Relaxed structures from a DFT study of Co on Hf's site in free-standing monolayer 1T-HfS2

They can include metastable forms and reference structures, such as a clean host or a free molecule. Learned potentials proposed many of the starting structures, and made any amorphous part.

A slab (CoHf35S72, net moment 1 μB), relaxed in HSE06:
108
Lattice="21.8967 0 0 -10.9484 18.9631 0 0 0 19" pbc="T T F"
S 20.042 1.071 7.898
S 12.755 1.049 8.041
S 16.376 1.061 7.963
S 0.044 4.215 8.004
S 10.926 4.217 8.049
S 14.566 4.232 8.007
S 18.218 4.25 7.964
S -1.818 7.381 8.043
S 12.759 7.392 8.049
S 16.418 7.393 8.041
S 3.647 16.847 8.043
S 7.32 16.818 8.004
S 5.418 1.011 8.145
S 9.102 1.044 8.081
S 3.639 4.181 8.075
S 7.279 4.202 8.075
S 1.829 7.37 8.06
S 5.463 7.37 8.067
S 9.111 7.382 8.061
S -3.648 10.548 8.076
S 0.003 10.536 8.07
S 3.649 10.535 8.067
S 7.298 10.548 8.067
S 10.948 10.558 8.075
S 14.596 10.559 8.081
S -5.474 13.719 8.122
S -1.829 13.698 8.094
S 1.825 13.692 8.07
S 5.48 13.694 8.06
S 9.147 13.721 8.075
S 12.781 13.765 8.145
S -3.669 16.845 8.122
S -0.01 16.848 8.076
S 1.746 0.938 8.192
S -7.305 16.86 8.195
S 11.008 16.982 8.193
Hf 18.309 0.039 9.309
Hf 20.069 3.087 9.309
Hf 16.424 3.16 9.397
Hf 7.276 0 9.535
Hf 10.948 0 9.497
Hf 14.621 0 9.461
Co 21.893 0.002 9.494
Hf 1.776 3.077 9.498
Hf 5.445 3.136 9.516
Hf 9.111 3.158 9.499
Hf 12.77 3.158 9.461
Hf -3.637 6.301 9.461
Hf -0.006 6.285 9.481
Hf 3.631 6.288 9.498
Hf 7.285 6.316 9.494
Hf 10.942 6.325 9.483
Hf 14.598 6.325 9.46
Hf -5.474 9.482 9.497
Hf -1.821 9.469 9.496
Hf 1.828 9.467 9.502
Hf 5.474 9.482 9.498
Hf 9.121 9.496 9.494
Hf 12.769 9.494 9.499
Hf -3.65 12.639 9.535
Hf 0.007 12.638 9.512
Hf 3.664 12.647 9.502
Hf -7.311 12.662 9.535
Hf 7.318 12.675 9.498
Hf 10.955 12.679 9.516
Hf -1.822 15.804 9.535
Hf 1.838 15.805 9.496
Hf 5.503 15.826 9.48
Hf 9.172 15.887 9.499
Hf -5.476 15.804 9.6
Hf -9.121 15.877 9.691
Hf -7.362 18.923 9.691
S -0.06 1.98 10.805
S 18.253 2.104 10.803
S 9.203 18.025 10.805
S 10.959 2.114 10.919
S 14.617 2.118 10.873
S -1.833 5.199 10.852
S 1.802 5.242 10.922
S 16.423 5.245 10.873
S 5.469 5.269 10.936
S 9.124 5.271 10.925
S 12.777 5.265 10.901
S -3.647 8.405 10.914
S 0 8.405 10.921
S 3.651 8.416 10.929
S 7.3 8.428 10.928
S 10.945 8.426 10.925
S 14.597 8.415 10.919
S -1.811 11.571 10.946
S 1.837 11.581 10.935
S 5.486 11.593 10.929
S 9.12 11.593 10.937
S 0.022 14.746 10.946
S 3.669 14.76 10.921
S 7.309 14.782 10.922
S 1.846 17.919 10.914
S 5.529 17.951 10.852
S 3.629 2.146 10.993
S 7.302 2.116 10.953
S -5.469 11.57 10.953
S 12.767 11.581 10.953
S -7.268 14.712 11.034
S -3.617 14.73 10.988
S 10.904 14.747 10.993
S -5.426 17.902 11.034
S -1.806 17.914 10.954
S -9.092 17.892 11.102

A slab (CoHf35S72, net moment 3 μB), relaxed in HSE06:
108
Lattice="21.8967 0 0 -10.9484 18.9631 0 0 0 19" pbc="T T F"
S 20.04 0.934 7.912
S 18.212 4.229 7.89
S 16.389 1.025 8.001
S 14.6 4.2 8.029
S 0.126 4.28 7.953
S -1.834 7.402 7.997
S 1.875 7.406 8.034
S 16.431 7.366 8.037
S -0.01 10.555 8.037
S 10.939 16.685 8.05
S 3.628 16.831 8.04
S 7.288 16.784 8.015
S 9.075 1.049 8.107
S 12.743 1.042 8.056
S 7.302 4.205 8.121
S 10.946 4.204 8.076
S 3.757 4.254 8.051
S 5.516 7.385 8.063
S 9.136 7.362 8.085
S 12.78 7.363 8.064
S 3.662 10.543 8.051
S 7.309 10.513 8.063
S 10.957 10.516 8.079
S 14.599 10.53 8.079
S -3.666 10.554 8.057
S 9.114 13.633 8.068
S -5.503 13.732 8.109
S -1.856 13.712 8.079
S 1.806 13.697 8.053
S 5.465 13.675 8.052
S 12.778 13.695 8.122
S -3.709 16.871 8.132
S -0.036 16.855 8.075
S -7.346 16.99 8.244
S 5.334 1.022 8.252
S 1.415 1.124 8.646
Hf 20.047 3.106 9.1
Hf 16.434 3.111 9.419
Hf -3.637 6.305 9.449
Hf -0.027 6.36 9.395
Hf 7.366 18.926 9.385
Hf 7.282 0.001 9.55
Hf 12.787 3.141 9.481
Hf 9.147 3.16 9.531
Hf 1.997 3.453 9.5
Hf 7.335 6.328 9.541
Hf 10.974 6.318 9.51
Hf 14.619 6.301 9.472
Hf 3.726 6.451 9.5
Hf -1.834 9.499 9.469
Hf 1.815 9.515 9.459
Hf 5.507 9.536 9.5
Hf 9.138 9.482 9.515
Hf 12.782 9.473 9.509
Hf 16.414 9.479 9.492
Hf -3.671 12.642 9.519
Hf 10.943 12.637 9.513
Hf 14.563 12.65 9.539
Hf -0.013 12.661 9.489
Hf 3.645 12.653 9.484
Hf 7.31 12.659 9.5
Hf -1.851 15.809 9.527
Hf 1.815 15.804 9.49
Hf 5.475 15.794 9.486
Hf 9.125 15.802 9.501
Co 10.692 18.522 9.498
Hf 3.675 18.936 9.461
Hf 0.004 18.953 9.507
Hf 5.526 3.155 9.605
Hf -5.521 15.786 9.581
Hf 12.71 15.842 9.616
Hf -7.33 18.913 9.901
S 0.27 1.786 10.354
S -1.78 5.128 10.748
S 18.39 2.132 10.756
S 10.976 2.101 10.943
S 14.646 2.099 10.89
S 12.806 5.248 10.921
S 16.468 5.222 10.867
S 1.809 5.379 10.949
S -3.627 8.382 10.893
S -0.007 8.425 10.879
S 7.302 8.441 10.949
S 10.962 8.412 10.946
S 14.617 8.395 10.924
S 3.64 8.468 10.936
S -5.467 11.555 10.943
S -1.83 11.58 10.924
S 1.81 11.591 10.914
S 5.452 11.585 10.937
S 9.113 11.569 10.948
S -0.011 14.747 10.935
S 3.63 14.745 10.92
S 7.251 14.708 10.932
S 8.982 17.815 10.95
S 1.822 17.907 10.92
S 5.472 17.912 10.878
S 7.331 2.111 11.003
S 3.647 2.248 11.047
S 5.479 5.325 10.966
S 9.148 5.267 10.962
S 12.765 11.557 10.959
S -7.305 14.705 10.999
S -3.661 14.743 10.971
S 10.894 14.702 10.985
S -1.834 17.912 10.962
S -9.207 17.821 11.088
S -5.44 17.885 11.11

A slab (CoHf35S72, charge -1, net moment 2 μB), relaxed in HSE06:
108
Lattice="21.8967 0 0 -10.9484 18.9631 0 0 0 19" pbc="T T F"
S 1.861 1.075 7.902
S 9.141 1.047 8.045
S 5.521 1.06 7.971
S -0.04 4.215 8.014
S 7.329 4.232 8.009
S 10.97 4.217 8.049
S 3.678 4.251 7.973
S 5.476 7.393 8.046
S 9.137 7.392 8.049
S -7.318 16.821 8.011
S 12.791 1.043 8.081
S 16.475 1.011 8.142
S 14.616 4.203 8.074
S 18.26 4.181 8.077
S -1.827 7.368 8.068
S 1.816 7.38 8.053
S 12.786 7.382 8.06
S 16.435 7.369 8.071
S -3.648 10.535 8.073
S -0.004 10.535 8.079
S 3.645 10.547 8.082
S 14.6 10.548 8.069
S 7.298 10.556 8.081
S 10.948 10.556 8.072
S -5.48 13.697 8.065
S -1.826 13.691 8.078
S 1.826 13.696 8.102
S 5.468 13.715 8.124
S 12.751 13.724 8.074
S 9.112 13.761 8.138
S -3.648 16.846 8.05
S 0.008 16.846 8.081
S 3.664 16.842 8.124
S 20.151 0.937 8.189
S 7.297 16.856 8.191
S 10.887 16.984 8.187
Hf 3.587 0.04 9.318
Hf 1.829 3.082 9.32
Hf 5.472 3.16 9.403
Co -0.001 0 9.5
Hf 7.276 0 9.467
Hf 10.948 0 9.501
Hf 14.62 0 9.534
Hf -1.772 3.068 9.5
Hf 16.452 3.136 9.511
Hf 9.126 3.159 9.461
Hf 12.786 3.158 9.498
Hf -3.628 6.285 9.503
Hf 0.007 6.281 9.494
Hf 3.638 6.3 9.47
Hf 7.298 6.325 9.46
Hf 10.955 6.325 9.481
Hf 14.613 6.317 9.493
Hf -5.474 9.482 9.501
Hf -1.828 9.465 9.51
Hf 1.821 9.468 9.505
Hf 5.474 9.482 9.501
Hf 9.128 9.495 9.497
Hf 12.776 9.498 9.492
Hf -3.665 12.646 9.508
Hf -0.007 12.638 9.521
Hf 3.65 12.638 9.541
Hf -7.32 12.679 9.499
Hf 7.311 12.663 9.532
Hf 10.941 12.682 9.507
Hf -5.503 15.827 9.49
Hf -1.838 15.805 9.503
Hf 1.822 15.804 9.541
Hf -9.176 15.895 9.501
Hf 5.476 15.803 9.598
Hf 9.119 15.881 9.681
Hf 7.361 18.923 9.683
S 0.061 1.978 10.813
S 3.651 2.107 10.81
S -9.204 18.026 10.811
S 7.285 2.121 10.877
S 10.94 2.117 10.92
S -1.802 5.239 10.928
S 1.837 5.201 10.863
S 5.48 5.248 10.878
S 9.123 5.267 10.9
S 12.774 5.272 10.924
S 16.428 5.266 10.936
S -3.652 8.415 10.933
S 0.001 8.407 10.93
S 3.65 8.407 10.921
S 7.304 8.416 10.92
S 10.953 8.428 10.923
S 14.597 8.428 10.929
S -5.487 11.594 10.931
S -1.838 11.582 10.941
S 9.132 11.583 10.949
S 12.775 11.595 10.934
S -7.311 14.783 10.924
S -3.668 14.761 10.928
S -1.843 17.921 10.92
S -5.526 17.953 10.859
S 14.596 2.117 10.951
S 18.267 2.142 10.99
S 1.812 11.571 10.953
S 5.472 11.57 10.956
S -0.022 14.747 10.952
S 3.619 14.732 10.992
S 7.271 14.712 11.029
S 10.988 14.749 10.987
S 1.807 17.917 10.956
S 5.428 17.903 11.03
S 9.088 17.889 11.098

A slab (CoHf35S72, charge -1, net moment 2 μB), relaxed in HSE06:
108
Lattice="21.8967 0 0 -10.9484 18.9631 0 0 0 19" pbc="T T F"
S 19.885 1.071 7.728
S 0.126 4.284 7.935
S 18.171 4.283 7.884
S 16.353 1.045 7.977
S 14.573 4.221 8.037
S -1.841 7.415 8.019
S 1.866 7.406 8.05
S 11.009 16.635 8.025
S 7.314 16.782 7.997
S 9.07 1.047 8.136
S 12.73 1.049 8.073
S 3.73 4.224 8.069
S 7.289 4.201 8.142
S 10.93 4.209 8.099
S 5.5 7.378 8.084
S 9.124 7.363 8.109
S 12.768 7.373 8.095
S 16.417 7.389 8.069
S 3.658 10.547 8.074
S 7.305 10.518 8.084
S 10.958 10.515 8.108
S 14.598 10.541 8.13
S -3.669 10.563 8.102
S -0.013 10.559 8.071
S 9.131 13.646 8.084
S -1.857 13.712 8.124
S 1.807 13.699 8.083
S 5.47 13.683 8.067
S 3.63 16.835 8.053
S -0.039 16.855 8.107
S -5.502 13.733 8.168
S 12.797 13.688 8.17
S -3.712 16.862 8.176
S 5.333 1.012 8.275
S -7.345 16.981 8.285
S 1.357 1.046 8.634
Hf 20.035 3.081 9.036
Hf 7.409 18.956 9.305
Hf 16.434 3.122 9.397
Hf -0.039 6.34 9.41
Hf 12.782 3.145 9.497
Hf 1.942 3.377 9.504
Hf -3.64 6.301 9.471
Hf 10.964 6.324 9.535
Hf 14.613 6.31 9.496
Hf 3.701 6.419 9.511
Hf -1.837 9.497 9.506
Hf 1.816 9.508 9.485
Hf 5.504 9.538 9.518
Hf 9.132 9.496 9.534
Hf 12.775 9.488 9.546
Hf 16.408 9.485 9.537
Hf -0.008 12.664 9.527
Hf 3.66 12.664 9.511
Hf 7.333 12.697 9.513
Hf 10.94 12.667 9.531
Hf 1.831 15.812 9.514
Hf 5.516 15.818 9.492
Hf 9.198 15.893 9.518
Hf 3.69 18.945 9.466
Hf 0.002 18.956 9.533
Hf 7.262 -0.001 9.581
Hf 5.495 3.142 9.614
Hf 9.131 3.159 9.554
Hf 7.318 6.327 9.557
Hf -3.675 12.647 9.573
Hf 14.555 12.667 9.608
Hf -5.538 15.79 9.647
Hf -1.852 15.814 9.569
Hf 12.676 15.87 9.667
Co 11.002 18.173 9.751
Hf -7.383 18.901 9.926
S 0.195 1.722 10.304
S 18.387 2.141 10.718
S -1.792 5.125 10.744
S 14.648 2.11 10.892
S 16.455 5.22 10.882
S 1.787 5.339 10.946
S 12.794 5.25 10.943
S -3.629 8.385 10.927
S -0.004 8.413 10.9
S 3.636 8.451 10.949
S 1.821 11.59 10.94
S 7.272 14.74 10.937
S 3.651 14.761 10.934
S 1.832 17.917 10.938
S 5.51 17.945 10.854
S 9.006 17.891 10.926
S 7.314 2.116 11.025
S 10.969 2.107 10.966
S 5.462 5.316 10.981
S 9.133 5.269 10.984
S 7.292 8.44 10.968
S 10.947 8.413 10.974
S 14.607 8.394 10.963
S -5.46 11.552 10.999
S -1.82 11.579 10.965
S 5.46 11.59 10.952
S 9.106 11.574 10.967
S 12.751 11.554 11.004
S -3.649 14.747 11.022
S 10.884 14.687 11.035
S 0.002 14.753 10.967
S -1.832 17.919 10.995
S 3.618 2.238 11.066
S -7.293 14.702 11.065
S -5.446 17.9 11.14
S -9.09 17.762 11.272

A slab (CoHf35S72, charge -2, net moment 3 μB), relaxed in HSE06:
108
Lattice="21.8967 0 0 -10.9484 18.9631 0 0 0 19" pbc="T T F"
S 16.417 1.043 8.047
S 20.062 1.06 8.042
S 7.299 4.214 8.048
S 10.945 4.212 8.044
S 14.594 4.216 8.035
S 18.254 4.224 8.047
S 9.12 7.377 8.047
S 12.774 7.379 8.044
S 10.949 10.535 8.048
S 5.476 1.042 8.07
S 9.122 1.043 8.066
S 12.768 1.043 8.057
S 1.838 1.052 8.066
S 0.008 4.225 8.059
S 3.643 4.219 8.062
S -1.812 7.381 8.076
S 1.817 7.379 8.079
S 5.466 7.38 8.062
S 16.429 7.384 8.057
S -3.641 10.544 8.081
S 0 10.539 8.089
S 3.642 10.54 8.08
S 7.29 10.539 8.062
S 14.606 10.542 8.066
S -5.467 13.706 8.092
S -1.825 13.696 8.096
S 1.822 13.693 8.089
S 5.466 13.699 8.079
S 9.116 13.698 8.061
S 12.784 13.7 8.07
S -3.655 16.845 8.091
S -0.003 16.845 8.081
S 3.65 16.842 8.075
S 7.293 16.844 8.058
S 10.958 16.846 8.065
S -7.291 16.852 8.079
Co -0.001 0 9.499
Hf 7.259 0.001 9.509
Hf 10.949 0 9.5
Hf 14.638 -0.001 9.491
Hf 18.358 0.002 9.483
Hf 1.769 3.063 9.501
Hf 5.44 3.141 9.469
Hf 16.454 3.142 9.45
Hf 20.126 3.064 9.484
Hf 9.113 3.153 9.479
Hf 12.783 3.152 9.471
Hf -3.628 6.287 9.491
Hf 0.001 6.281 9.53
Hf 3.63 6.287 9.5
Hf 7.286 6.316 9.478
Hf 10.949 6.321 9.472
Hf 14.611 6.317 9.471
Hf -5.474 9.481 9.5
Hf -1.826 9.469 9.521
Hf 1.826 9.468 9.522
Hf 5.474 9.481 9.5
Hf 9.122 9.495 9.478
Hf 12.774 9.495 9.48
Hf -3.662 12.647 9.529
Hf 0 12.642 9.528
Hf 3.662 12.647 9.522
Hf -7.32 12.676 9.509
Hf 7.319 12.676 9.5
Hf 10.947 12.681 9.469
Hf -5.506 15.821 9.549
Hf -1.835 15.811 9.529
Hf 1.836 15.81 9.52
Hf 5.509 15.822 9.53
Hf -9.177 15.899 9.517
Hf 9.18 15.9 9.498
Hf -7.41 18.96 9.518
S -0.009 2.119 10.936
S 3.656 2.119 10.942
S 7.299 2.121 10.924
S 10.952 2.118 10.919
S 14.603 2.118 10.908
S 18.239 2.111 10.921
S -1.836 5.263 10.93
S 1.833 5.265 10.938
S 5.483 5.264 10.921
S 9.127 5.269 10.91
S 12.774 5.267 10.905
S 16.415 5.257 10.908
S -3.657 8.421 10.934
S 3.658 8.423 10.938
S 7.307 8.423 10.92
S 10.948 8.425 10.911
S 14.59 8.42 10.919
S -5.481 11.579 10.943
S 5.483 11.583 10.938
S 9.131 11.583 10.921
S 12.761 11.582 10.924
S 7.306 14.744 10.937
S 10.941 14.738 10.941
S -1.82 17.92 10.943
S 1.827 17.92 10.934
S 5.473 17.921 10.93
S 9.11 17.911 10.934
S 0 8.427 10.952
S -1.825 11.584 10.956
S 1.828 11.586 10.953
S -7.305 14.739 10.953
S -3.645 14.747 10.965
S 3.65 14.749 10.952
S 0.003 14.752 10.956
S -9.115 17.905 10.957
S -5.469 17.92 10.953

A slab (CoHf35S72, charge +2, net moment 1 μB), relaxed in rev-vdW-DF2:
108
Lattice="21.7761 0 0 -10.888 18.8586 0 0 0 19" pbc="T T F"
S 18.113 4.16 7.841
S 0.136 4.21 7.922
S -1.825 7.353 7.92
S 20.085 0.778 7.992
S 16.32 1.002 7.999
S 14.513 4.159 8.029
S 16.322 7.314 7.985
S 1.884 7.355 7.986
S -3.654 10.503 7.994
S -0.002 10.504 7.979
S 3.659 10.489 8.019
S 14.5 10.481 8.034
S 1.804 13.641 8.026
S 5.45 13.614 8.038
S 9.079 13.605 8.042
S -1.848 13.656 8.041
S 7.258 16.689 8.008
S 3.615 16.753 8.044
S 9.011 1.047 8.149
S 12.677 1.033 8.084
S 3.73 4.208 8.065
S 10.875 4.171 8.107
S 5.498 7.341 8.063
S 9.08 7.315 8.101
S 12.695 7.312 8.056
S 7.282 10.474 8.054
S 10.884 10.461 8.062
S -5.489 13.678 8.07
S 12.679 13.653 8.081
S -3.7 16.805 8.139
S -0.036 16.78 8.082
S 10.868 16.774 8.087
S 7.248 4.17 8.161
S -7.336 16.914 8.227
S 5.292 1.018 8.283
S 1.39 1.016 8.637
Hf 19.927 3.122 9.106
Hf -0.024 6.338 9.324
Hf 16.335 3.097 9.43
Hf -3.63 6.285 9.389
Hf 16.319 9.43 9.448
Hf -1.825 9.45 9.407
Hf 1.803 9.468 9.42
Hf 7.31 18.815 9.385
Hf 12.71 3.125 9.524
Hf 1.972 3.417 9.498
Hf 10.911 6.281 9.546
Hf 14.532 6.265 9.473
Hf 3.703 6.415 9.501
Hf 9.091 9.425 9.535
Hf 12.71 9.414 9.498
Hf 5.471 9.478 9.501
Hf -3.65 12.571 9.478
Hf -0.017 12.591 9.457
Hf 3.616 12.587 9.467
Hf 7.259 12.575 9.5
Hf 10.889 12.555 9.51
Hf 14.482 12.577 9.504
Hf -1.841 15.719 9.529
Hf 1.797 15.715 9.504
Hf 5.429 15.709 9.49
Hf 9.056 15.685 9.498
Co 10.68 18.498 9.501
Hf 3.652 18.831 9.497
Hf 7.258 0 9.613
Hf 9.095 3.145 9.595
Hf 7.296 6.296 9.583
Hf -5.486 15.695 9.571
Hf 12.64 15.735 9.612
Hf 0.008 18.849 9.554
Hf 5.499 3.148 9.676
Hf -7.262 18.818 9.89
S 0.18 1.714 10.358
S -1.767 5.093 10.716
S 18.316 2.105 10.772
S -0.014 8.363 10.841
S 14.589 2.086 10.932
S 16.402 5.199 10.863
S 1.777 5.333 10.934
S -3.601 8.329 10.853
S 3.607 8.433 10.939
S 14.548 8.359 10.92
S -5.446 11.496 10.918
S -1.827 11.505 10.895
S 1.794 11.523 10.902
S 5.429 11.545 10.947
S -0.017 14.652 10.947
S 3.618 14.658 10.94
S 5.485 17.809 10.918
S 9.092 17.798 10.914
S 10.921 2.087 11.008
S 12.749 5.228 10.962
S 5.425 5.308 11.016
S 9.096 5.25 11.024
S 7.253 8.414 10.983
S 10.91 8.383 10.977
S 9.063 11.528 10.963
S 12.699 11.508 10.957
S -7.295 14.636 11.001
S -3.657 14.65 10.972
S 10.823 14.63 10.99
S 7.243 14.666 10.957
S -9.374 17.783 11.004
S -1.829 17.794 11.017
S 1.826 17.8 10.968
S 7.277 2.097 11.082
S 3.573 2.222 11.075
S -5.458 17.768 11.159

A slab (CoHf35S72, charge +1, net moment 2 μB), relaxed in r2SCAN+rVV10:
108
Lattice="21.7999 0 0 -10.8999 18.8793 0 0 0 19" pbc="T T F"
S 19.808 1.074 7.658
S 16.236 1.052 7.949
S 18.051 4.28 7.856
S 0.164 4.217 7.993
S -1.826 7.377 8.027
S 7.305 16.651 8.01
S 12.666 1.047 8.132
S 14.478 4.212 8.075
S 1.88 7.357 8.091
S 16.321 7.365 8.099
S -3.66 10.517 8.133
S -0.005 10.508 8.095
S 3.659 10.488 8.122
S 1.804 13.639 8.114
S 5.465 13.602 8.112
S 3.607 16.766 8.079
S 9.026 1.051 8.224
S 3.73 4.195 8.157
S 10.867 4.196 8.187
S 5.494 7.34 8.165
S 9.083 7.335 8.211
S 12.693 7.351 8.173
S 7.291 10.475 8.167
S 10.905 10.493 8.221
S 14.512 10.509 8.196
S 9.123 13.595 8.176
S -5.491 13.678 8.231
S -1.85 13.656 8.163
S -3.699 16.797 8.249
S -0.041 16.789 8.16
S 7.25 4.176 8.251
S 12.713 13.688 8.304
S 10.959 16.766 8.315
S 5.311 1.005 8.381
S -7.343 16.884 8.406
S 1.341 0.99 8.667
Hf 19.887 3.103 8.987
Hf 18.218 0.032 9.147
Hf 16.332 3.129 9.404
Hf -0.04 6.318 9.42
Hf 18.167 6.285 9.476
Hf -1.824 9.452 9.521
Hf 1.805 9.463 9.517
Hf 3.628 12.601 9.542
Hf 5.445 15.751 9.497
Hf 3.657 18.862 9.515
Hf 12.718 3.133 9.569
Hf 1.975 3.382 9.576
Hf 10.916 6.29 9.636
Hf 14.54 6.286 9.553
Hf 3.692 6.401 9.585
Hf 9.097 9.436 9.647
Hf 12.72 9.428 9.64
Hf 16.344 9.433 9.579
Hf 5.47 9.478 9.592
Hf -3.641 12.579 9.613
Hf -0.006 12.598 9.557
Hf 7.262 12.583 9.588
Hf -1.825 15.735 9.625
Hf 1.811 15.734 9.554
Hf 9.05 15.681 9.591
Hf 0.009 18.872 9.607
Hf 5.502 3.137 9.746
Hf 9.103 3.148 9.663
Hf 7.294 6.298 9.668
Hf 10.906 12.572 9.69
Hf 14.518 12.576 9.674
Hf -5.462 15.707 9.712
Hf -3.633 18.877 9.678
Hf 12.713 15.725 9.884
Co 10.946 18.325 9.854
Hf -7.262 18.816 10.017
S 0.123 1.687 10.29
S 18.313 2.086 10.667
S -1.797 5.071 10.727
S 5.553 17.885 10.833
S 14.61 2.097 10.931
S 16.4 5.181 10.904
S -0.008 8.355 10.925
S 9.052 17.883 10.855
S 12.754 5.223 11.022
S 1.772 5.307 11
S -3.604 8.336 10.951
S 3.61 8.422 11.017
S 14.562 8.353 11.029
S -1.804 11.512 10.999
S 1.813 11.533 10.977
S 5.43 11.553 11.019
S 0.015 14.675 11.014
S 3.647 14.699 10.967
S 7.221 14.7 11.007
S 1.848 17.829 10.992
S 7.289 2.096 11.141
S 10.936 2.089 11.053
S 9.098 5.246 11.093
S 5.427 5.297 11.083
S 7.249 8.41 11.067
S 10.907 8.378 11.08
S -5.426 11.499 11.054
S 9.045 11.532 11.074
S 12.719 11.505 11.108
S 10.803 14.649 11.146
S -3.618 14.665 11.085
S -1.808 17.823 11.075
S 3.569 2.215 11.151
S -7.225 14.622 11.184
S -5.406 17.801 11.245
S -9.1 17.742 11.342

A slab (CoHf35S72, charge +1), relaxed in rev-vdW-DF2:
108
Lattice="21.7761 0 0 -10.888 18.8586 0 0 0 19" pbc="T T F"
S 0.128 4.216 7.934
S 18.117 4.167 7.855
S -1.827 7.355 7.938
S 20.083 0.793 8.005
S 16.334 1.001 8.016
S 14.521 4.16 8.029
S 12.7 7.313 8.047
S 16.329 7.317 7.993
S 1.876 7.355 7.997
S -3.651 10.503 8.004
S -0.004 10.502 7.994
S 3.651 10.49 8.029
S 7.27 10.464 8.049
S 10.887 10.46 8.047
S 14.506 10.483 8.032
S 1.806 13.636 8.039
S 5.442 13.617 8.049
S 9.063 13.597 8.04
S -1.844 13.651 8.048
S 7.251 16.704 8.023
S 9.022 1.045 8.133
S 12.685 1.03 8.079
S 3.721 4.201 8.061
S 7.253 4.169 8.144
S 10.882 4.17 8.093
S 5.489 7.332 8.057
S 9.081 7.312 8.084
S -5.483 13.674 8.067
S 12.686 13.651 8.064
S 3.623 16.747 8.057
S -3.69 16.798 8.13
S -0.028 16.773 8.083
S 10.856 16.757 8.056
S -7.32 16.915 8.211
S 5.3 1.02 8.265
S 1.385 1.015 8.636
Hf 19.925 3.119 9.123
Hf -0.026 6.336 9.342
Hf 16.34 3.091 9.437
Hf -3.631 6.287 9.411
Hf -1.823 9.453 9.424
Hf 1.807 9.466 9.436
Hf 7.339 18.808 9.427
Hf 12.716 3.125 9.514
Hf 1.97 3.411 9.501
Hf 10.913 6.288 9.529
Hf 14.534 6.267 9.47
Hf 3.704 6.415 9.501
Hf 9.086 9.433 9.513
Hf 12.706 9.424 9.489
Hf 16.314 9.437 9.455
Hf 5.479 9.488 9.5
Hf -3.651 12.574 9.486
Hf -0.01 12.594 9.471
Hf 3.627 12.585 9.487
Hf 7.276 12.601 9.5
Hf 10.877 12.572 9.485
Hf 14.472 12.59 9.504
Hf -1.838 15.72 9.53
Hf 1.81 15.715 9.511
Hf 5.45 15.705 9.515
Hf 9.086 15.736 9.5
Co 10.684 18.505 9.5
Hf 0.016 18.847 9.545
Hf 3.668 18.827 9.496
Hf 7.261 -0.001 9.589
Hf 9.099 3.147 9.576
Hf 7.295 6.297 9.564
Hf -5.493 15.695 9.563
Hf 12.62 15.759 9.574
Hf 5.501 3.145 9.658
Hf -7.26 18.815 9.878
S 0.188 1.707 10.365
S -1.766 5.099 10.735
S 18.31 2.118 10.789
S 14.584 2.088 10.932
S 16.393 5.203 10.87
S 1.778 5.324 10.941
S -3.605 8.335 10.867
S -0.015 8.365 10.857
S 3.606 8.42 10.944
S 14.541 8.362 10.917
S -5.45 11.5 10.921
S -1.829 11.509 10.907
S 1.793 11.52 10.916
S 12.693 11.511 10.943
S 5.48 17.811 10.936
S 9.085 17.779 10.944
S 10.922 2.089 10.996
S 9.098 5.247 11.006
S 12.745 5.228 10.952
S 5.433 5.302 11.004
S 7.26 8.406 10.971
S 10.907 8.381 10.961
S 5.428 11.527 10.952
S 9.072 11.521 10.951
S -7.299 14.646 10.984
S 7.245 14.647 10.96
S 10.841 14.631 10.977
S -3.656 14.655 10.971
S -0.016 14.655 10.953
S 3.616 14.658 10.953
S -9.354 17.788 10.995
S -1.827 17.8 11.007
S 1.826 17.803 10.968
S 7.285 2.095 11.063
S 3.589 2.219 11.068
S -5.449 17.773 11.145
